Relaxed structures from a DFT study of GeH4 adsorbed on β-Si3N4(0001) with 6.0 F and 6.0 NH per nm²

They can include metastable forms and reference structures, such as a clean host or a free molecule. Learned potentials proposed many of the starting structures, and made any amorphous part.

A slab (F9GeH31N60Si45), relaxed in r2SCAN+rVV10 with the first 60 atoms held:
146
Lattice="13.1581 0 0 -6.5791 11.3953 0 0 0 25" pbc="T T F"
H 10.907 0.976 5
H 6.859 1.361 5
H 1.971 1.461 5
H 4.328 4.775 5
H 0.28 5.159 5
H 8.55 5.26 5
H -2.251 8.573 5
H 6.859 8.957 5
H 1.971 9.058 5
H 4.546 1.866 5.36
H -0.657 2.727 5.36
H 9.268 3.005 5.359
H -2.033 5.664 5.36
H 5.922 6.525 5.36
H 2.689 6.803 5.359
H 4.546 9.463 5.36
H -0.657 10.323 5.36
H -3.89 10.602 5.359
N 8.772 0 6.197
Si 10.487 0.212 6.197
Si 7.731 1.379 6.197
Si 1.52 2.207 6.197
N -0.203 2.392 6.197
N 4.609 2.426 6.197
N 8.752 2.779 6.197
N 2.193 3.798 6.197
Si 3.908 4.011 6.197
Si 1.152 5.177 6.197
Si 8.099 6.006 6.197
N -1.97 6.225 6.197
N 6.376 6.191 6.197
N 2.173 6.577 6.197
N -4.386 7.597 6.197
Si -2.672 7.809 6.197
Si 7.731 8.975 6.197
Si 1.52 9.804 6.197
N -0.203 9.989 6.197
N 4.609 10.023 6.197
N -4.406 10.375 6.197
N 4.386 0 7.649
N 10.985 1.02 7.649
N 1.97 1.372 7.649
N 6.782 1.406 7.649
Si 5.059 1.591 7.649
Si -1.152 2.42 7.649
Si 9.251 3.586 7.649
N -2.193 3.799 7.649
N 4.406 4.818 7.649
N 0.203 5.205 7.649
N 8.549 5.171 7.649
Si -1.52 5.389 7.649
Si 5.427 6.218 7.649
Si 2.672 7.384 7.649
N 4.386 7.597 7.649
N -2.173 8.617 7.649
N 1.97 8.969 7.649
N 6.782 9.003 7.649
Si 5.059 9.188 7.649
Si -1.152 10.017 7.649
Si -3.908 11.183 7.649
N 8.771 0 9.104
Si 10.488 0.202 9.092
Si 7.738 1.385 9.093
Si 1.51 2.211 9.093
N -0.218 2.387 9.104
N 4.622 2.416 9.104
N 8.755 2.794 9.104
N 2.193 3.798 9.104
Si 3.91 4 9.093
Si 1.16 5.184 9.092
Si 8.089 6.01 9.092
N -1.958 6.215 9.104
N 6.36 6.185 9.104
N 2.177 6.592 9.104
N -4.386 7.598 9.104
Si -2.669 7.8 9.093
Si 7.739 8.983 9.093
Si 1.509 9.807 9.093
N -0.219 9.983 9.104
N 4.621 10.013 9.104
N -4.404 10.392 9.104
N 10.949 1.028 10.536
N 1.993 1.398 10.538
N 6.793 1.373 10.538
N 4.371 4.826 10.537
N 0.214 5.17 10.536
N 8.574 5.198 10.536
N -2.207 8.624 10.538
N 1.994 8.995 10.537
N 6.793 8.97 10.537
Si 5.076 1.589 10.571
Si -1.164 2.406 10.569
Si 9.245 3.603 10.568
Si -1.502 5.386 10.569
Si 5.417 6.204 10.571
Si 2.665 7.401 10.571
Si 5.077 9.186 10.571
Si -1.162 10.003 10.571
Si -3.915 11.198 10.571
N 4.386 0 10.67
N -2.193 3.799 10.668
N 4.386 7.597 10.674
N -0.145 2.357 11.943
N 4.609 2.498 11.945
N 8.692 2.746 11.943
N 6.439 6.151 11.946
N -1.968 6.294 11.944
N 2.107 6.543 11.945
N -0.141 9.951 11.946
N 4.612 10.098 11.945
N -4.469 10.34 11.946
Si 10.464 0.231 11.981
Si 7.73 1.354 11.982
Si 1.541 2.219 11.981
Si 3.885 4.027 11.982
Si 1.147 5.149 11.981
Si 8.126 6.016 11.981
Si -2.692 7.823 11.982
Si 7.728 8.948 11.982
Si 1.545 9.816 11.982
N 8.772 0.001 12.134
N 2.192 3.798 12.134
N -4.385 7.597 12.134
H 4.612 1.962 12.806
H -0.612 2.591 12.81
H 9.128 3.034 12.811
H -1.936 5.773 12.811
H 5.972 6.389 12.812
H 2.545 6.829 12.812
H 4.641 9.576 12.812
H -0.607 10.214 12.806
H -4.003 10.609 12.805
F 10.925 1.073 13.255
F 6.782 1.344 13.264
F 2.024 1.404 13.264
F 4.344 4.87 13.255
F 0.188 5.127 13.255
F 8.625 5.197 13.255
F -2.229 8.65 13.264
F 6.767 8.923 13.254
F 2.047 8.997 13.255
H -2.19 11.367 13.723
Ge 4.377 0.142 15.238
H 4.41 1.63 15.546
H -0.974 10.847 15.808
H -3.473 10.908 15.781

A slab (F9GeH31N60Si45), relaxed in r2SCAN+rVV10 with the first 60 atoms held:
146
Lattice="13.1581 0 0 -6.5791 11.3953 0 0 0 25" pbc="T T F"
H 10.907 0.976 5
H 6.859 1.361 5
H 1.971 1.461 5
H 4.328 4.775 5
H 0.28 5.159 5
H 8.55 5.26 5
H -2.251 8.573 5
H 6.859 8.957 5
H 1.971 9.058 5
H 4.546 1.866 5.36
H -0.657 2.727 5.36
H 9.268 3.005 5.359
H -2.033 5.664 5.36
H 5.922 6.525 5.36
H 2.689 6.803 5.359
H 4.546 9.463 5.36
H -0.657 10.323 5.36
H -3.89 10.602 5.359
N 8.772 0 6.197
Si 10.487 0.212 6.197
Si 7.731 1.379 6.197
Si 1.52 2.207 6.197
N -0.203 2.392 6.197
N 4.609 2.426 6.197
N 8.752 2.779 6.197
N 2.193 3.798 6.197
Si 3.908 4.011 6.197
Si 1.152 5.177 6.197
Si 8.099 6.006 6.197
N -1.97 6.225 6.197
N 6.376 6.191 6.197
N 2.173 6.577 6.197
N -4.386 7.597 6.197
Si -2.672 7.809 6.197
Si 7.731 8.975 6.197
Si 1.52 9.804 6.197
N -0.203 9.989 6.197
N 4.609 10.023 6.197
N -4.406 10.375 6.197
N 4.386 0 7.649
N 10.985 1.02 7.649
N 1.97 1.372 7.649
N 6.782 1.406 7.649
Si 5.059 1.591 7.649
Si -1.152 2.42 7.649
Si 9.251 3.586 7.649
N -2.193 3.799 7.649
N 4.406 4.818 7.649
N 0.203 5.205 7.649
N 8.549 5.171 7.649
Si -1.52 5.389 7.649
Si 5.427 6.218 7.649
Si 2.672 7.384 7.649
N 4.386 7.597 7.649
N -2.173 8.617 7.649
N 1.97 8.969 7.649
N 6.782 9.003 7.649
Si 5.059 9.188 7.649
Si -1.152 10.017 7.649
Si -3.908 11.183 7.649
N 8.771 0 9.104
Si 10.488 0.202 9.092
Si 7.738 1.385 9.093
Si 1.51 2.211 9.093
N -0.218 2.386 9.104
N 4.622 2.416 9.104
N 8.755 2.794 9.104
N 2.193 3.798 9.104
Si 3.91 4 9.093
Si 1.16 5.184 9.092
Si 8.089 6.01 9.092
N -1.958 6.215 9.104
N 6.36 6.185 9.104
N 2.176 6.592 9.104
N -4.386 7.598 9.104
Si -2.669 7.8 9.093
Si 7.738 8.983 9.093
Si 1.509 9.807 9.093
N -0.219 9.983 9.104
N 4.621 10.013 9.104
N -4.404 10.392 9.104
N 10.949 1.028 10.536
N 1.993 1.398 10.538
N 6.793 1.373 10.538
N 4.371 4.826 10.537
N 0.214 5.17 10.536
N 8.574 5.198 10.536
N -2.207 8.624 10.538
N 1.993 8.995 10.537
N 6.793 8.969 10.537
Si 5.076 1.589 10.571
Si -1.164 2.406 10.569
Si 9.244 3.603 10.569
Si -1.502 5.386 10.569
Si 5.417 6.204 10.571
Si 2.664 7.4 10.571
Si 5.076 9.186 10.571
Si -1.162 10.003 10.571
Si -3.914 11.198 10.571
N 4.386 0 10.671
N -2.193 3.798 10.668
N 4.386 7.597 10.674
N -0.145 2.356 11.943
N 4.611 2.499 11.946
N 8.691 2.746 11.944
N 6.438 6.15 11.946
N -1.968 6.294 11.943
N 2.107 6.542 11.946
N -0.141 9.953 11.946
N 4.612 10.098 11.946
N -4.469 10.34 11.945
Si 10.464 0.231 11.981
Si 7.729 1.354 11.982
Si 1.541 2.219 11.981
Si 3.885 4.027 11.982
Si 1.147 5.149 11.981
Si 8.125 6.016 11.981
Si -2.693 7.822 11.981
Si 7.728 8.947 11.982
Si 1.545 9.816 11.982
N 8.772 0.001 12.134
N 2.192 3.798 12.134
N -4.386 7.596 12.134
H 4.618 1.965 12.807
H -0.612 2.59 12.81
H 9.128 3.033 12.811
H -1.938 5.772 12.81
H 5.972 6.386 12.813
H 2.546 6.828 12.812
H 4.639 9.575 12.812
H -0.605 10.225 12.805
H -4.008 10.611 12.806
F 10.925 1.072 13.255
F 6.781 1.341 13.264
F 2.026 1.404 13.263
F 4.343 4.871 13.255
F 0.188 5.127 13.255
F 8.624 5.197 13.255
F -2.228 8.648 13.264
F 6.768 8.923 13.255
F 2.047 8.996 13.255
H 4.432 0.028 13.777
Ge -2.428 11.253 15.266
H -3.759 10.533 15.415
H 4.085 1.234 15.905
H -1.306 10.431 15.876

A slab (F9GeH31N60Si45), relaxed in r2SCAN+rVV10 with the first 60 atoms held:
146
Lattice="13.1581 0 0 -6.5791 11.3953 0 0 0 25" pbc="T T F"
H 10.907 0.976 5
H 6.859 1.361 5
H 1.971 1.461 5
H 4.328 4.775 5
H 0.28 5.159 5
H 8.55 5.26 5
H -2.251 8.573 5
H 6.859 8.957 5
H 1.971 9.058 5
H 4.546 1.866 5.36
H -0.657 2.727 5.36
H 9.268 3.005 5.359
H -2.033 5.664 5.36
H 5.922 6.525 5.36
H 2.689 6.803 5.359
H 4.546 9.463 5.36
H -0.657 10.323 5.36
H -3.89 10.602 5.359
N 8.772 0 6.197
Si 10.487 0.212 6.197
Si 7.731 1.379 6.197
Si 1.52 2.207 6.197
N -0.203 2.392 6.197
N 4.609 2.426 6.197
N 8.752 2.779 6.197
N 2.193 3.798 6.197
Si 3.908 4.011 6.197
Si 1.152 5.177 6.197
Si 8.099 6.006 6.197
N -1.97 6.225 6.197
N 6.376 6.191 6.197
N 2.173 6.577 6.197
N -4.386 7.597 6.197
Si -2.672 7.809 6.197
Si 7.731 8.975 6.197
Si 1.52 9.804 6.197
N -0.203 9.989 6.197
N 4.609 10.023 6.197
N -4.406 10.375 6.197
N 4.386 0 7.649
N 10.985 1.02 7.649
N 1.97 1.372 7.649
N 6.782 1.406 7.649
Si 5.059 1.591 7.649
Si -1.152 2.42 7.649
Si 9.251 3.586 7.649
N -2.193 3.799 7.649
N 4.406 4.818 7.649
N 0.203 5.205 7.649
N 8.549 5.171 7.649
Si -1.52 5.389 7.649
Si 5.427 6.218 7.649
Si 2.672 7.384 7.649
N 4.386 7.597 7.649
N -2.173 8.617 7.649
N 1.97 8.969 7.649
N 6.782 9.003 7.649
Si 5.059 9.188 7.649
Si -1.152 10.017 7.649
Si -3.908 11.183 7.649
N 8.771 0 9.104
Si 10.488 0.202 9.092
Si 7.738 1.385 9.092
Si 1.51 2.211 9.093
N -0.218 2.386 9.104
N 4.622 2.416 9.104
N 8.755 2.794 9.104
N 2.193 3.798 9.104
Si 3.91 4 9.093
Si 1.16 5.184 9.092
Si 8.089 6.01 9.092
N -1.958 6.215 9.104
N 6.36 6.185 9.105
N 2.176 6.593 9.105
N -4.386 7.598 9.104
Si -2.67 7.8 9.092
Si 7.739 8.983 9.093
Si 1.509 9.807 9.093
N -0.219 9.983 9.104
N 4.621 10.012 9.105
N -4.403 10.392 9.104
N 10.949 1.028 10.536
N 1.994 1.399 10.537
N 6.793 1.373 10.537
N 4.371 4.825 10.538
N 0.214 5.17 10.536
N 8.573 5.198 10.536
N -2.208 8.624 10.537
N 1.993 8.995 10.538
N 6.794 8.971 10.538
Si 5.077 1.589 10.572
Si -1.163 2.406 10.569
Si 9.244 3.603 10.569
Si -1.502 5.387 10.569
Si 5.417 6.204 10.572
Si 2.664 7.401 10.572
Si 5.077 9.186 10.572
Si -1.163 10.003 10.571
Si -3.914 11.199 10.571
N 4.386 0 10.672
N -2.193 3.799 10.668
N 4.386 7.597 10.674
N -0.144 2.356 11.944
N 4.612 2.497 11.947
N 8.691 2.745 11.943
N 6.438 6.15 11.946
N -1.968 6.295 11.944
N 2.107 6.542 11.946
N -0.143 9.951 11.947
N 4.614 10.097 11.946
N -4.468 10.342 11.947
Si 10.465 0.23 11.981
Si 7.73 1.353 11.981
Si 1.542 2.219 11.981
Si 3.886 4.025 11.982
Si 1.148 5.149 11.981
Si 8.125 6.017 11.981
Si -2.693 7.823 11.981
Si 7.729 8.95 11.982
Si 1.543 9.815 11.982
N 8.772 0 12.133
N 2.193 3.798 12.134
N -4.386 7.597 12.134
H 4.624 1.963 12.808
H -0.61 2.591 12.811
H 9.127 3.032 12.81
H -1.94 5.772 12.81
H 5.972 6.39 12.812
H 2.55 6.823 12.812
H 4.64 9.575 12.813
H -0.612 10.208 12.808
H -4.01 10.618 12.808
F 10.924 1.071 13.255
F 6.78 1.339 13.26
F 2.028 1.405 13.261
F 4.344 4.867 13.257
F 0.188 5.125 13.254
F 8.623 5.197 13.255
F -2.231 8.653 13.26
F 6.771 8.927 13.257
F 2.043 8.997 13.256
H 4.383 0.001 13.984
Ge 4.373 0 15.511
H 2.943 0.197 15.984
H 5.253 1.137 16
H -1.666 10.062 15.996
